Relaxed surfaces of S7C5Sc12 (P-31m)

Miller indices refer to the conventional cell with roughly a = 6.0 Å, c = 12.1 Å. A slab's termination, or an adsorbate's site, needn't be the most stable one. Unless it was free, the lattice is the bulk crystal's, which may come from another functional.

A (11-20) slab (20 C, 28 S and 48 Sc atoms), relaxed in r2SCAN:
96
Lattice="10.4569 0 0 0 11.9698 0 0 0 28.0143" pbc="T T F"
S 0 3.07 7.528
S 3.518 3.107 7.473
S 6.939 3.107 7.473
Sc 1.952 1.493 8.547
Sc 8.505 1.493 8.547
Sc 5.228 1.464 8.659
Sc 1.719 4.722 8.666
Sc 5.228 4.725 8.695
Sc 8.738 4.722 8.666
S 0 11.928 9.208
C 3.513 0.223 9.562
C 6.944 0.223 9.562
C 0 5.846 9.66
C 3.48 5.848 9.665
C 6.976 5.848 9.665
Sc 5.228 10.878 10.274
S 1.705 3.005 10.569
S 5.228 3.027 10.625
S 8.752 3.005 10.569
Sc 1.744 7.089 10.552
Sc 5.228 7.082 10.558
Sc 8.713 7.089 10.552
Sc 1.899 10.85 10.552
Sc 8.558 10.85 10.552
S 0 9.01 11.171
S 3.517 9.007 11.2
S 6.94 9.007 11.2
Sc 3.365 1.352 11.513
Sc 7.092 1.352 11.513
Sc 0 4.746 11.591
Sc 3.482 4.749 11.583
Sc 6.975 4.749 11.583
Sc 0 1.295 11.66
C 1.742 0.016 12.477
S 5.228 0.012 12.523
C 8.715 0.016 12.477
C 1.742 5.982 12.545
C 5.228 5.994 12.549
C 8.714 5.982 12.545
Sc 0 10.671 13.268
Sc 0 7.177 13.487
Sc 3.486 7.19 13.495
Sc 6.97 7.19 13.495
Sc 3.354 10.692 13.548
Sc 7.103 10.692 13.548
S 0 2.97 13.631
S 3.516 3.006 13.613
S 6.941 3.006 13.613
S 1.713 8.963 14.402
S 5.228 9 14.383
S 8.744 8.963 14.402
Sc 1.875 1.278 14.466
Sc 8.582 1.278 14.466
Sc 1.742 4.78 14.519
Sc 5.228 4.793 14.527
Sc 8.715 4.78 14.519
Sc 5.228 1.299 14.747
C 0 5.976 15.465
C 3.486 5.987 15.469
C 6.971 5.987 15.469
S 0 11.958 15.491
C 3.486 11.954 15.537
C 6.971 11.954 15.537
Sc 1.746 7.221 16.431
Sc 5.228 7.224 16.423
Sc 8.711 7.221 16.431
Sc 5.228 10.675 16.354
Sc 1.863 10.618 16.502
Sc 8.593 10.618 16.502
S 1.711 2.962 16.814
S 5.228 2.959 16.843
S 8.746 2.962 16.814
S 0 8.943 17.39
S 3.523 8.964 17.445
S 6.934 8.964 17.445
Sc 3.33 1.12 17.462
Sc 7.127 1.12 17.462
Sc 0 4.888 17.457
Sc 3.485 4.881 17.463
Sc 6.972 4.881 17.463
Sc 0 1.092 17.741
C 1.748 6.122 18.349
C 8.709 6.122 18.349
C 5.228 6.124 18.354
C 1.715 11.746 18.452
C 8.742 11.746 18.452
S 5.228 0.042 18.807
Sc 0 7.245 19.319
Sc 3.509 7.248 19.349
Sc 6.948 7.248 19.349
Sc 0 10.506 19.356
Sc 3.276 10.477 19.467
Sc 7.181 10.477 19.467
S 1.711 8.863 20.541
S 5.228 8.9 20.486
S 8.746 8.863 20.541

A (2-1-11) slab (20 C, 28 S and 48 Sc atoms), relaxed in r2SCAN with the first 39 atoms held:
96
Lattice="10.4569 0 0 5.2285 12.3446 0 0 0 27.6484" pbc="T T F"
C 6.971 11.606 11.611
S 10.457 11.606 11.611
C 13.943 11.606 11.611
Sc 3.484 4.146 11.804
Sc 6.973 4.146 11.804
Sc 10.457 4.146 11.806
Sc 5.228 10.139 12.109
Sc 8.572 10.079 12.347
Sc 12.342 10.079 12.347
S 3.515 8.2 12.844
S 6.942 8.2 12.844
S 10.457 8.212 12.795
C 5.228 5.065 13.074
C 8.714 5.065 13.074
C 12.2 5.065 13.074
S 3.515 1.931 13.304
S 6.942 1.931 13.304
S 10.457 1.918 13.353
Sc 1.885 0.052 13.801
Sc 8.572 0.052 13.801
Sc 10.457 12.336 14.039
Sc 3.484 5.984 14.344
Sc 6.973 5.984 14.344
Sc 10.457 5.985 14.342
S 5.228 10.868 14.538
C 8.714 10.868 14.538
C 12.2 10.868 14.538
Sc 1.744 3.408 14.731
Sc 5.228 3.407 14.733
Sc 8.713 3.408 14.731
Sc 10.457 9.4 15.036
Sc 7.113 9.34 15.274
Sc 13.801 9.34 15.274
S 5.228 7.474 15.722
S 8.743 7.461 15.771
S 12.171 7.461 15.771
C 3.486 4.327 16.001
C 6.971 4.327 16.001
C 10.457 4.327 16.001
S 3.519 3.433 7.448
S 6.937 3.433 7.448
S 10.457 3.391 7.492
Sc 1.955 1.603 8.099
Sc 8.502 1.603 8.099
Sc 5.228 1.535 8.206
S 5.228 12.31 8.416
C 3.509 0.15 8.806
C 6.948 0.15 8.806
Sc 5.228 4.763 9.002
Sc 8.739 4.768 8.972
Sc 12.175 4.768 8.972
Sc 10.457 10.934 9.194
Sc 7.103 10.833 9.479
Sc 13.811 10.833 9.479
S 5.228 9.086 9.789
S 8.773 9.077 9.825
S 12.14 9.077 9.825
C 3.481 5.634 10.205
C 6.976 5.634 10.205
C 10.457 5.629 10.199
S 1.704 2.633 10.417
S 8.753 2.633 10.417
S 5.228 2.644 10.474
Sc 3.361 0.786 10.911
Sc 7.096 0.786 10.911
Sc 10.457 0.699 11.085
Sc 5.228 6.761 11.265
Sc 8.71 6.757 11.269
Sc 12.203 6.757 11.269
S 1.714 1.124 16.475
S 5.228 1.11 16.485
S 8.743 1.124 16.475
Sc 8.58 11.537 16.68
Sc 12.334 11.537 16.68
Sc 5.228 11.457 16.963
Sc 5.228 5.335 17.221
Sc 8.718 5.332 17.241
Sc 12.196 5.332 17.241
C 6.944 10.013 17.398
C 13.97 10.013 17.398
Sc 3.485 2.763 17.54
Sc 6.972 2.763 17.54
Sc 10.457 2.775 17.551
S 10.457 10.182 17.754
Sc 5.228 8.635 17.959
Sc 8.515 8.593 18.041
Sc 12.399 8.593 18.041
C 5.228 3.754 18.845
S 10.457 6.816 18.842
C 1.744 3.765 18.853
C 8.713 3.765 18.853
S 3.521 6.791 18.869
S 6.936 6.791 18.869
Sc 3.492 4.51 19.896
Sc 6.965 4.51 19.896
Sc 10.457 4.558 19.884

A (2-1-12) slab (20 C, 28 S and 48 Sc atoms), relaxed in r2SCAN:
96
Lattice="10.4569 0 0 0 13.4062 0 0 0 25.8663" pbc="T T F"
Sc 1.736 4.636 7.759
Sc 5.228 4.582 7.753
Sc 8.721 4.636 7.759
S 1.702 2.181 8.254
S 5.228 2.157 8.278
S 8.755 2.181 8.254
S 5.228 12.036 8.588
Sc 3.265 0.228 8.679
Sc 7.191 0.228 8.679
Sc 0 0.153 8.774
C 0 5.138 8.93
C 3.486 5.132 8.913
C 6.971 5.132 8.913
C 1.717 12.134 9.042
C 8.74 12.134 9.042
Sc 0 10.502 9.146
S 5.228 8.592 9.212
S 1.687 8.569 9.297
S 8.77 8.569 9.297
Sc 3.35 10.379 9.346
Sc 7.107 10.379 9.346
Sc 0 3.294 10.202
Sc 3.495 3.3 10.182
Sc 6.962 3.3 10.182
Sc 1.741 5.998 10.344
Sc 5.228 6.009 10.3
Sc 8.716 5.998 10.344
S 3.523 0.86 11.12
S 6.934 0.86 11.12
S 0 0.86 11.187
Sc 1.883 12.323 11.274
Sc 8.574 12.323 11.274
Sc 5.228 12.211 11.381
C 1.742 3.98 11.597
C 5.228 3.972 11.589
C 8.715 3.98 11.597
S 0 10.705 11.641
C 3.497 10.703 11.585
C 6.96 10.703 11.585
Sc 5.228 9.145 11.682
Sc 1.869 9.044 11.934
Sc 8.588 9.044 11.934
S 0 7.115 12.003
S 3.511 7.079 11.994
S 6.946 7.079 11.994
Sc 1.737 2.009 12.864
Sc 5.228 1.999 12.86
Sc 8.72 2.009 12.864
Sc 0 4.61 13.006
Sc 3.492 4.6 13.002
Sc 6.965 4.6 13.002
Sc 3.359 10.972 13.933
Sc 7.098 10.972 13.933
S 1.717 12.936 13.872
S 5.228 12.9 13.864
S 8.74 12.936 13.872
S 5.228 9.311 14.225
Sc 0 10.871 14.184
C 0 2.637 14.278
C 3.487 2.629 14.269
C 6.97 2.629 14.269
C 1.732 9.312 14.282
C 8.725 9.312 14.282
Sc 0 7.805 14.485
Sc 3.345 7.693 14.592
Sc 7.112 7.693 14.592
S 1.705 5.749 14.746
S 5.228 5.749 14.679
S 8.752 5.749 14.746
Sc 3.488 0.611 15.522
Sc 6.969 0.611 15.522
Sc 0 0.6 15.566
Sc 1.733 3.309 15.684
Sc 5.228 3.315 15.664
Sc 8.724 3.309 15.684
Sc 1.878 9.636 16.521
Sc 8.579 9.636 16.521
S 3.541 11.446 16.569
S 6.916 11.446 16.569
Sc 5.228 9.513 16.72
S 0 11.423 16.654
C 3.511 7.882 16.824
C 6.946 7.882 16.824
C 5.228 1.472 16.937
C 1.742 1.477 16.954
C 8.715 1.477 16.954
Sc 5.228 6.456 17.093
Sc 1.963 6.381 17.187
Sc 8.494 6.381 17.187
S 0 7.979 17.279
S 3.527 4.428 17.612
S 6.93 4.428 17.612
S 0 4.452 17.589
Sc 0 2.027 18.113
Sc 3.493 1.974 18.107
Sc 6.964 1.974 18.107

A (11-22) slab (20 C, 28 S and 48 Sc atoms), relaxed in r2SCAN:
96
Lattice="10.4569 0 0 0 13.4062 0 0 0 25.6619" pbc="T T F"
Sc 0 2.072 7.613
Sc 1.755 12.961 7.773
Sc 8.702 12.961 7.773
S 0 4.523 8.232
S 3.502 4.667 8.255
S 6.955 4.667 8.255
S 5.228 1.357 8.601
Sc 1.77 6.583 8.668
Sc 5.228 6.581 8.682
Sc 8.687 6.583 8.668
C 1.603 1.302 8.88
C 8.854 1.302 8.88
C 0 8.007 9.036
C 3.48 8.034 9.041
C 6.977 8.034 9.041
S 3.44 11.533 9.013
S 7.017 11.533 9.013
S 0 11.554 8.96
Sc 5.228 9.577 9.242
Sc 1.755 9.54 9.275
Sc 8.702 9.54 9.275
Sc 1.939 3.436 9.841
Sc 8.518 3.436 9.841
Sc 5.228 3.503 9.921
Sc 3.431 0.728 10.195
Sc 7.026 0.728 10.195
Sc 0 0.594 10.26
S 1.701 5.827 11.103
S 8.756 5.827 11.103
S 5.228 5.841 11.152
Sc 0 7.877 11.24
Sc 3.487 7.879 11.233
Sc 6.97 7.879 11.233
C 3.479 2.724 11.408
C 6.978 2.724 11.408
S 0 2.802 11.454
C 1.737 9.435 11.548
C 5.228 9.445 11.523
C 8.72 9.435 11.548
Sc 3.474 10.953 11.805
Sc 6.983 10.953 11.805
S 5.228 12.964 11.781
Sc 0 10.931 11.875
S 1.752 12.977 11.872
S 8.705 12.977 11.872
Sc 5.228 1.957 12.714
Sc 3.345 4.726 12.67
Sc 7.112 4.726 12.67
Sc 0 4.84 12.948
Sc 1.883 2.071 12.992
Sc 8.573 2.071 12.992
S 3.476 7.226 13.79
S 6.981 7.226 13.79
Sc 5.228 9.273 13.787
S 0 7.239 13.881
Sc 1.755 9.251 13.857
Sc 8.702 9.251 13.857
C 0 10.758 14.139
C 3.492 10.768 14.114
C 6.965 10.768 14.114
S 5.228 3.995 14.208
C 1.749 4.073 14.254
C 8.708 4.073 14.254
Sc 1.742 12.324 14.429
Sc 5.228 12.327 14.422
Sc 8.715 12.324 14.429
S 0 0.956 14.509
S 3.528 0.97 14.559
S 6.929 0.97 14.559
Sc 5.228 6.203 15.402
Sc 1.797 6.069 15.467
Sc 8.66 6.069 15.467
Sc 0 3.294 15.741
Sc 3.289 3.361 15.821
Sc 7.168 3.361 15.821
Sc 0 10.626 16.42
Sc 3.473 10.663 16.387
Sc 6.983 10.663 16.387
S 1.788 8.67 16.649
S 8.668 8.67 16.649
C 1.748 12.169 16.621
C 5.228 12.197 16.626
C 8.708 12.169 16.621
S 5.228 8.649 16.702
C 3.625 5.495 16.782
C 6.832 5.495 16.782
Sc 0 0.216 16.98
Sc 3.459 0.214 16.994
Sc 6.998 0.214 16.994
S 0 5.44 17.061
S 1.726 2.13 17.407
S 8.731 2.13 17.407
S 5.228 2.274 17.43
Sc 3.473 7.242 17.889
Sc 6.984 7.242 17.889
Sc 5.228 4.725 18.049
